Relaxed surfaces of KNi3Ge2 (P63/mmc)

Miller indices refer to the conventional cell with roughly a = 4.0 Å, c = 15.5 Å. A slab's termination, or an adsorbate's site, needn't be the most stable one. Unless it was free, the lattice is the bulk crystal's, which may come from another functional.

A (0001) slab (8 Ge, 4 K and 12 Ni atoms), relaxed in r2SCAN:
24
Lattice="3.9562 0 0 0 6.8524 0 0 0 31.2926" pbc="T T F"
K 0 6.824 8.062
Ge 0 2.329 10.28
Ge 1.978 5.661 10.301
Ni 1.978 1.135 10.691
Ni 0 4.574 10.837
Ni 0 0.025 11.708
Ni 1.978 3.405 11.703
Ni 0 2.305 12.666
Ni 1.978 5.701 12.655
Ge 1.978 1.142 13.072
Ge 0 4.578 13.184
K 0 0.009 15.632
K 1.978 3.435 15.66
Ge 1.978 1.152 18.108
Ge 0 4.568 18.22
Ni 0 2.275 18.637
Ni 1.978 5.731 18.627
Ni 1.978 3.451 19.585
Ni 0 6.831 19.589
Ni 1.978 1.148 20.455
Ni 0 4.562 20.602
Ge 0 2.235 20.991
Ge 1.978 5.756 21.013
K 1.978 3.398 23.231

A (11-24) slab (24 Ge, 12 K and 36 Ni atoms), relaxed in r2SCAN:
72
Lattice="6.8524 0 0 0 17.6103 0 0 0 25.6724" pbc="T T F"
Ge 4.822 4.249 7.894
Ge 2.03 13.054 7.894
K 3.621 1.088 7.981
K 3.232 9.893 7.981
Ni 2.523 4.605 8.088
Ni 4.33 13.411 8.088
Ni 0.051 5.349 8.606
Ni 6.802 14.154 8.606
Ni 4.467 6.198 8.99
Ni 2.385 15.003 8.99
Ge 2.174 6.591 9.112
Ge 4.679 15.396 9.112
Ge 1.245 3.167 9.339
Ge 5.607 11.972 9.339
Ni 5.851 3.567 9.869
Ni 1.001 12.372 9.869
K 0.112 0.073 9.988
K 6.74 8.878 9.988
Ni 3.494 4.369 10.295
Ni 3.358 13.174 10.295
Ni 1.169 5.155 10.696
Ni 5.683 13.96 10.696
Ge 5.729 5.721 10.874
Ge 1.124 14.526 10.874
Ge 4.528 2.252 11.249
Ge 2.325 11.058 11.249
Ni 2.22 2.599 11.388
Ni 4.633 11.404 11.388
K 3.408 7.909 11.938
K 3.444 16.715 11.938
Ni 0.043 3.475 12.097
Ni 6.809 12.28 12.097
Ni 4.655 4.342 12.434
Ni 2.197 13.147 12.434
Ge 2.343 4.665 12.628
Ge 4.509 13.47 12.628
Ge 1.083 1.391 13.045
Ge 5.77 10.196 13.045
Ni 5.623 1.714 13.239
Ni 1.229 10.519 13.239
Ni 3.383 2.581 13.576
Ni 3.47 11.386 13.576
K 6.834 6.952 13.734
K 0.018 15.757 13.734
Ni 1.207 3.457 14.284
Ni 5.646 12.263 14.284
Ge 5.751 3.804 14.423
Ge 1.101 12.609 14.423
Ge 4.55 0.335 14.799
Ge 2.303 9.14 14.799
Ni 2.257 0.901 14.977
Ni 4.595 9.706 14.977
Ni 6.784 1.687 15.377
Ni 0.068 10.493 15.377
K 3.314 5.983 15.684
K 3.538 14.788 15.684
Ni 4.428 2.489 15.803
Ni 2.425 11.294 15.803
Ge 2.181 2.889 16.333
Ge 4.671 11.694 16.333
Ge 5.6 8.27 16.56
Ge 1.252 17.075 16.56
Ni 1.041 8.663 16.682
Ni 5.811 17.468 16.682
Ni 3.375 0.707 17.067
Ni 3.477 9.512 17.067
Ni 0.904 1.451 17.585
Ni 5.949 10.256 17.585
K 6.658 4.968 17.691
K 0.194 13.773 17.691
Ge 5.457 1.807 17.779
Ge 1.396 10.612 17.779

A (10-12) slab (32 Ge, 16 K and 48 Ni atoms), relaxed in r2SCAN:
96
Lattice="7.9124 0 0 0 17.1601 0 0 0 28.1247" pbc="T T F"
Ni 5.935 15.725 8.12
Ni 7.893 7.277 8.17
Ge 4.044 14.264 8.328
Ge 7.836 14.283 8.32
Ni 2.027 5.96 8.594
Ni 5.831 5.977 8.565
K 5.931 2.26 8.931
K 3.973 10.943 8.988
K 7.904 10.992 8.965
K 1.934 2.251 9.085
Ge 7.876 5.073 9.169
Ni 1.983 14.265 9.313
Ge 3.94 4.956 9.442
Ge 1.906 8.095 9.392
Ge 6.005 8.086 9.441
Ni 0.069 16.313 9.356
Ni 3.891 16.304 9.353
Ni 5.942 13.915 9.638
Ni 3.947 7.25 10.052
Ge 5.938 16.308 10.429
Ni 0.012 7.218 10.477
Ge 1.979 16.226 10.646
Ni 0.077 14.419 10.933
Ni 3.89 14.42 10.932
Ni 2.044 5.923 11.011
Ni 5.871 5.92 10.987
Ge 1.984 12.781 11.174
Ni 0.002 4.585 11.443
Ge 5.941 12.577 11.46
Ni 3.956 4.499 11.727
Ni 5.941 14.837 12.233
Ge 1.914 3.648 12.392
Ge 6.002 3.657 12.376
Ge 3.959 6.762 12.395
K 1.971 9.544 12.388
K 3.99 0.941 12.466
K 5.965 9.453 12.51
Ni 1.984 14.777 12.476
K 7.885 0.904 12.555
Ni 0.097 12.647 12.624
Ni 3.871 12.652 12.622
Ge 0.015 6.64 12.658
Ni 5.859 5.786 13.438
Ni 2.073 5.78 13.454
Ge 4.024 14.807 13.584
Ge 7.857 14.8 13.59
Ni 0.01 4.503 13.932
Ni 5.94 13.079 13.948
Ni 3.966 4.449 14.193
Ni 1.984 13.032 14.177
Ge 0.068 11.305 14.54
Ge 3.901 11.311 14.535
Ni 1.903 3.165 14.687
Ni 6.029 3.171 14.67
Ge 3.972 2.312 15.467
Ni 4.053 13.464 15.501
Ni 7.828 13.46 15.503
K 3.929 8.047 15.57
Ni 5.94 11.335 15.648
K 2.009 16.658 15.615
Ge 0.003 2.189 15.729
Ge 2.046 5.294 15.748
Ge 5.871 5.303 15.732
K 0.034 8.01 15.658
K 5.928 16.568 15.737
Ni 1.985 11.274 15.892
Ni 0 4.452 16.398
Ni 3.958 4.366 16.682
Ge 1.985 13.534 16.664
Ge 5.94 13.33 16.95
Ni 1.915 3.031 17.138
Ni 6 3.028 17.114
Ni 4.034 11.693 17.192
Ni 7.847 11.692 17.193
Ge 5.935 9.885 17.479
Ni 3.968 1.733 17.648
Ge 1.982 9.804 17.695
Ni 7.903 1.701 18.073
Ni 1.986 12.196 18.487
Ge 2.048 0.866 18.684
Ge 5.862 0.857 18.733
Ge 7.896 3.995 18.683
Ni 4.025 9.798 18.769
Ni 7.847 9.807 18.772
Ni 5.939 11.846 18.812
Ge 3.919 3.878 18.956
K 5.89 6.701 19.04
K 0.017 15.169 19.136
K 1.975 6.691 19.193
K 3.948 15.119 19.159
Ni 5.983 2.991 19.53
Ni 1.874 2.974 19.56
Ge 0.088 11.847 19.797
Ge 3.88 11.828 19.805
Ni 3.936 1.674 19.955
Ni 1.979 10.387 20.004

A (11-20) slab (24 Ge, 12 K and 36 Ni atoms), relaxed in r2SCAN:
72
Lattice="6.8524 0 0 0 15.7326 0 0 0 25.4506" pbc="T T F"
K 0.249 3.933 7.115
K 6.603 11.799 7.115
Ni 2.453 0.913 7.833
Ge 4.759 1.321 7.784
Ge 4.759 6.546 7.784
Ni 2.453 6.953 7.833
Ni 4.4 8.78 7.833
Ge 2.093 9.187 7.784
Ge 2.093 14.412 7.784
Ni 4.4 14.819 7.833
Ni 0 0 7.893
Ni 0 7.866 7.893
Ge 1.167 1.536 9.64
K 3.591 3.933 9.574
Ge 1.167 6.33 9.64
Ge 5.685 9.403 9.64
K 3.262 11.799 9.574
Ge 5.685 14.196 9.64
Ni 3.426 0 9.857
Ni 5.773 0.853 9.855
Ni 5.773 7.013 9.855
Ni 3.426 7.866 9.857
Ni 1.079 8.72 9.855
Ni 1.079 14.879 9.855
Ni 2.198 1.039 11.682
Ge 4.518 1.363 11.736
K 6.832 3.933 11.7
Ge 4.518 6.504 11.736
Ni 2.198 6.827 11.682
Ni 4.654 8.906 11.682
Ge 2.334 9.229 11.736
K 0.02 11.799 11.7
Ge 2.334 14.37 11.736
Ni 4.654 14.693 11.682
Ni 0 0 11.889
Ni 0 7.866 11.889
Ni 3.426 0 13.561
Ni 3.426 7.866 13.561
Ge 1.092 1.363 13.714
Ge 1.092 6.504 13.714
Ge 5.76 9.229 13.714
Ge 5.76 14.37 13.714
Ni 5.624 1.039 13.769
K 3.406 3.933 13.751
Ni 5.624 6.827 13.769
Ni 1.228 8.906 13.769
K 3.446 11.799 13.751
Ni 1.228 14.693 13.769
Ni 0 0 15.593
Ni 2.347 0.853 15.595
Ni 2.347 7.013 15.595
Ni 0 7.866 15.593
Ni 4.506 8.72 15.595
Ni 4.506 14.879 15.595
Ge 4.593 1.536 15.81
Ge 4.593 6.33 15.81
Ge 2.259 9.403 15.81
Ge 2.259 14.196 15.81
K 0.165 3.933 15.877
K 6.688 11.799 15.877
Ni 3.426 0 17.558
Ni 5.879 0.913 17.617
Ni 5.879 6.953 17.617
Ni 3.426 7.866 17.558
Ni 0.973 8.78 17.617
Ni 0.973 14.819 17.617
Ge 1.333 1.321 17.667
Ge 1.333 6.546 17.667
Ge 5.519 9.187 17.667
Ge 5.519 14.412 17.667
K 3.675 3.933 18.335
K 3.177 11.799 18.335

A (11-23) slab (24 Ge, 12 K and 36 Ni atoms), relaxed in r2SCAN with the first 29 atoms held:
72
Lattice="6.8524 0 0 3.4262 16.8146 0 0 0 26.7421" pbc="T T F"
Ni 7.994 6.146 11.39
K 6.852 0.888 11.52
Ge 9.137 11.995 11.482
Ge 5.71 6.595 11.559
Ni 4.568 12.444 11.651
Ni 6.852 13.324 11.983
Ni 9.137 14.204 12.315
Ge 4.568 3.239 12.407
K 3.426 8.946 12.446
Ge 4.568 14.653 12.484
Ni 2.284 3.687 12.576
Ni 6.852 4.568 12.908
Ni 4.568 5.448 13.24
Ge 5.71 11.297 13.332
K 3.426 0.189 13.371
Ge 2.284 5.897 13.41
Ni 7.994 11.746 13.502
Ni 3.426 12.626 13.834
Ni 5.71 13.506 14.166
Ge 1.142 2.541 14.258
K 6.852 8.248 14.296
Ge 7.994 13.955 14.335
Ni 5.71 2.989 14.427
Ni 3.426 3.869 14.759
Ni 1.142 4.75 15.091
Ge 2.284 10.599 15.183
K 3.426 16.306 15.222
Ge 5.71 5.198 15.26
Ni 4.568 11.048 15.353
K 7.169 2.843 7.45
Ge 9.042 13.702 7.867
Ni 4.495 14.08 8.088
K 3.281 10.557 8.363
Ni 6.926 14.851 8.449
Ge 4.68 4.805 8.711
Ni 9.347 15.764 8.738
Ge 4.775 16.233 8.732
Ni 2.39 5.193 8.973
Ni 6.83 5.987 9.317
K 3.664 1.677 9.461
Ni 4.443 6.867 9.616
Ge 5.664 12.754 9.583
Ge 2.154 7.336 9.656
Ni 7.956 13.119 9.823
Ni 3.404 14.014 10.209
K 6.733 9.687 10.414
Ge 1.208 3.923 10.512
Ni 5.694 14.962 10.482
Ge 8.025 15.388 10.634
Ni 5.755 4.345 10.728
Ni 3.453 5.235 11.13
Ni 6.883 11.959 15.618
Ni 9.199 12.857 15.997
Ge 4.58 1.805 16.105
Ni 2.292 2.268 16.228
Ge 4.64 13.264 16.245
K 3.301 7.485 16.325
Ni 6.842 3.193 16.547
Ni 4.518 4.061 16.92
Ge 5.551 9.8 17.063
Ni 7.834 10.237 17.092
Ge 2.203 4.47 17.179
Ni 3.378 11.165 17.4
Ni 5.801 11.942 17.751
K 7.038 15.542 17.759
Ge 1.197 1.201 17.968
Ge 8.104 12.309 17.953
Ni 5.768 1.643 18.075
Ni 3.363 2.493 18.344
K 6.733 6.744 18.452
Ni 0.944 3.311 18.757
Ge 5.485 3.684 18.983

A (11-22) slab (24 Ge, 12 K and 36 Ni atoms), relaxed in r2SCAN:
72
Lattice="6.8524 0 0 0 16.2224 0 0 0 27.0703" pbc="T T F"
K 6.591 11.749 7.35
Ge 2.137 13.896 8.412
Ge 1.456 6.089 8.451
Ni 6.017 6.508 8.534
Ni 4.436 14.282 8.578
Ni 0.025 15.158 8.825
K 0.231 2.885 8.851
Ni 3.54 7.335 8.92
Ge 4.773 0.252 9.024
Ni 2.476 16.058 8.967
Ni 1.112 8.221 9.146
Ge 5.666 8.65 9.171
K 3.26 10.971 9.55
Ge 4.738 5.363 10.045
Ge 5.688 13.279 10.236
Ni 2.481 5.862 10.52
Ni 1.102 13.867 10.53
Ni 3.441 14.702 10.749
Ni 0.101 6.74 10.778
Ge 1.197 0.023 10.867
Ni 5.792 15.563 10.924
Ni 4.634 7.583 11.017
Ge 2.344 8.154 11.115
K 3.525 2.464 11.302
K 6.839 10.497 11.714
Ge 1.102 4.858 12.103
Ni 5.645 5.235 12.185
Ge 2.335 12.95 12.267
Ni 4.647 13.278 12.324
Ni 3.482 6.262 12.734
Ni 0.008 14.226 12.698
Ni 2.199 15.303 12.756
Ni 1.232 7.131 12.906
Ge 4.516 15.618 12.856
Ge 5.779 7.495 13.022
K 6.817 1.894 13.364
K 3.461 9.986 13.707
Ge 4.5 4.386 14.048
Ni 2.194 4.75 14.164
Ge 5.763 12.485 14.214
Ni 6.797 5.619 14.337
Ni 1.227 12.8 14.315
Ni 3.418 13.877 14.372
Ni 5.632 14.825 14.746
Ge 1.091 15.153 14.803
Ni 4.634 6.646 14.885
Ge 2.324 7.022 14.968
K 3.439 1.383 15.357
K 6.754 9.417 15.768
Ge 1.082 3.727 15.955
Ni 5.644 4.298 16.054
Ni 4.486 12.54 16.146
Ge 2.23 11.858 16.203
Ni 3.325 5.141 16.292
Ni 6.837 13.401 16.321
Ni 2.324 14.236 16.54
Ni 0.945 6.018 16.551
Ge 4.59 14.824 16.834
Ge 5.54 6.518 17.026
K 0.166 0.91 17.52
Ge 4.612 3.231 17.899
Ni 2.314 3.659 17.924
Ge 5.506 11.629 18.047
Ni 0.95 12.045 18.104
Ni 6.739 4.546 18.151
K 3.195 8.995 18.219
Ni 3.401 12.945 18.246
Ni 4.261 5.373 18.536
Ni 5.842 13.821 18.492
Ge 1.97 5.791 18.62
Ge 1.289 14.207 18.658
K 3.688 0.131 19.72

A (21-33) slab (36 Ge, 18 K and 54 Ni atoms), relaxed in r2SCAN with the first 41 atoms held:
108
Lattice="10.4672 0 0 0.7477 16.2052 0 0 0 27.5035" pbc="T T F"
Ni 8.972 15.773 11.568
Ni 1.495 5.689 11.745
K 5.981 2.577 11.866
Ge 3.738 5.12 12.049
Ge 0.748 16.135 12.102
Ni 2.991 14.653 12.18
Ge 1.495 7.981 12.311
Ge 5.234 13.17 12.259
K 9.72 10.524 12.495
Ni 3.738 7.412 12.615
Ni 5.981 6.395 12.809
Ni 7.477 13.533 12.793
Ni 5.234 15.463 12.825
Ni 8.224 5.378 13.002
K 2.243 2.266 13.123
Ge 10.467 4.809 13.306
Ni 9.72 14.342 13.437
Ge 7.477 15.825 13.359
Ge 1.495 12.86 13.516
Ge 8.224 7.671 13.568
K 5.981 10.214 13.752
Ni 10.467 7.101 13.873
Ni 2.243 6.085 14.066
Ni 3.738 13.222 14.05
Ni 1.495 15.152 14.082
Ni 4.486 5.068 14.26
K 8.972 1.956 14.38
Ge 6.729 4.499 14.564
Ge 3.738 15.514 14.616
Ni 5.981 14.032 14.695
Ge 4.486 7.36 14.826
Ge 8.224 12.55 14.773
K 2.243 9.903 15.009
Ni 6.729 6.791 15.13
Ni 8.972 5.774 15.323
Ni 10.467 12.912 15.307
Ni 8.224 14.842 15.339
Ni 0.748 4.757 15.517
K 5.234 1.645 15.638
Ge 2.991 4.188 15.821
Ge 10.467 15.204 15.873
K 7.422 3.947 7.647
Ge 4.892 6.084 8.078
Ni 2.593 6.546 8.06
Ni 10.725 7.57 8.067
K 10.516 11.693 8.366
Ge 2.257 8.748 8.635
Ge 6.172 14.112 8.783
Ni 4.454 8.149 8.934
K 3.201 3.232 8.97
Ni 6.763 7.248 9.109
Ni 5.542 0.16 9.21
Ni 8.327 14.642 9.172
Ni 9.046 6.263 9.362
K 6.461 10.931 9.369
Ge 7.776 0.675 9.511
Ge 0.859 5.765 9.474
Ge 8.849 8.53 9.471
Ge 2.176 14.031 9.78
Ni 10.572 15.365 9.816
Ni 0.612 8.211 10.227
Ni 4.436 14.307 10.246
Ni 1.606 0.008 10.41
Ni 5.161 6 10.43
Ni 2.893 7.073 10.393
K 9.904 2.943 10.553
Ge 3.857 0.357 10.843
Ge 7.421 5.434 10.807
Ge 8.932 13.416 11
Ni 6.722 14.934 11.032
Ge 5.285 8.279 11.086
K 2.974 10.935 11.085
Ni 7.557 7.769 11.332
Ni 9.743 6.726 11.629
Ni 0.709 13.786 11.551
Ni 2.243 13.718 15.928
Ge 4.544 12.235 15.996
Ge 0.653 7.087 16.129
Ni 2.939 6.486 16.417
K 8.772 9.587 16.368
Ni 5.219 5.488 16.481
Ni 6.796 12.616 16.597
Ni 4.474 14.547 16.608
Ni 7.51 4.536 16.873
Ge 9.768 3.996 17.148
Ni 9.06 13.504 17.141
Ge 6.704 14.938 17.134
Ge 0.673 11.874 17.296
Ge 7.248 6.807 17.427
K 1.766 1.313 17.535
Ni 9.507 6.23 17.6
Ni 2.967 12.048 17.693
Ni 1.32 5.302 17.779
Ni 0.857 14.442 17.818
Ni 3.595 4.387 17.996
K 4.908 9.28 18.024
Ge 5.748 3.723 18.108
Ni 5.205 12.971 18.331
Ge 3.096 14.189 18.469
K 8.058 1.077 18.594
Ge 7.179 11.562 18.676
Ni 5.513 5.915 18.764
Ge 3.238 6.486 18.773
Ni 9.444 11.905 18.934
Ni 7.517 13.785 18.959
K 0.725 8.799 19.358
Ni 1.284 12.778 19.371
Ge 9.74 14.114 19.465

A (10-13) slab (32 Ge, 16 K and 48 Ni atoms), relaxed in r2SCAN:
96
Lattice="7.9124 0 0 1.9781 18.7927 0 0 0 27.0332" pbc="T T F"
Ge 3.872 17.035 7.998
Ge 7.994 17.035 7.999
Ni 1.977 18.505 7.985
Ge 5.934 10.55 8.223
K 3.942 13.625 8.202
K 7.926 13.625 8.205
Ge 1.977 10.579 8.256
Ni 3.956 9.823 8.959
Ni 7.912 9.822 8.96
Ni 5.933 16.901 8.968
Ni 1.977 16.509 9.242
Ni 2.049 0.134 9.284
Ni 5.863 0.134 9.286
K 7.912 3.515 9.477
K 3.955 3.49 9.598
Ni 1.978 8.665 9.609
Ni 5.933 8.662 9.612
Ni 3.953 7.322 9.741
Ni 7.914 7.324 9.744
Ge 1.976 6.22 10.337
Ge 5.935 6.219 10.325
Ge 1.979 18.789 10.344
Ge 5.933 15.168 10.592
Ni 4.026 16.832 10.595
Ni 7.84 16.833 10.594
Ge 5.933 18.662 10.556
Ge 1.979 14.938 10.865
Ge 3.968 9.101 11.196
Ge 7.9 9.104 11.198
K 5.934 11.858 11.379
K 1.979 11.757 11.504
Ni 1.977 8.082 11.927
Ni 5.935 8.056 11.939
Ni 1.976 17.075 11.935
Ni 4.054 14.835 12.023
Ni 7.815 14.835 12.02
Ni 3.949 6.667 12.138
Ni 7.919 6.666 12.144
Ni 5.933 16.957 12.168
Ni 1.981 5.272 12.483
Ni 5.93 5.288 12.479
K 5.965 1.449 12.635
K 1.947 1.453 12.636
Ge 3.96 4.193 13.028
Ge 7.907 4.201 13.003
Ge 3.891 16.83 13.272
Ge 7.975 16.828 13.273
Ni 1.977 15.086 13.397
Ni 5.935 15.004 13.636
Ge 4.021 13.26 13.761
Ge 7.85 13.262 13.76
Ge 1.974 7.104 14.005
Ge 5.94 7.096 14.03
K 3.988 9.844 14.398
K 7.882 9.847 14.398
Ni 3.953 6.025 14.551
Ni 7.917 6.008 14.554
Ni 1.986 4.63 14.895
Ni 5.928 4.631 14.889
Ni 1.979 13.133 14.865
Ni 3.859 15.255 15.01
Ni 8.009 15.255 15.013
Ni 3.957 3.215 15.106
Ni 7.912 3.241 15.094
Ni 5.936 13.015 15.099
K 5.933 18.332 15.53
K 1.978 18.232 15.654
Ge 1.967 2.196 15.838
Ge 5.946 2.193 15.836
Ge 5.933 15.151 16.168
Ni 3.887 13.257 16.438
Ni 7.985 13.256 16.439
Ge 1.979 14.922 16.441
Ge 1.98 11.428 16.477
Ge 3.958 5.077 16.697
Ge 7.912 5.077 16.708
Ge 5.934 11.301 16.69
Ni 1.981 3.975 17.292
Ni 5.933 3.973 17.289
Ni 3.956 2.632 17.424
Ni 7.913 2.635 17.421
K 1.979 7.807 17.435
K 5.934 7.782 17.556
Ni 3.886 11.163 17.749
Ni 7.984 11.163 17.747
Ni 5.936 13.58 17.791
Ni 1.978 1.474 18.074
Ni 5.935 1.475 18.073
Ni 1.98 13.189 18.065
Ge 3.957 0.718 18.777
Ge 7.912 0.747 18.81
K 3.971 16.465 18.831
K 7.899 16.464 18.828
Ni 5.936 11.585 19.048
Ge 4.04 13.054 19.036
Ge 7.831 13.055 19.035
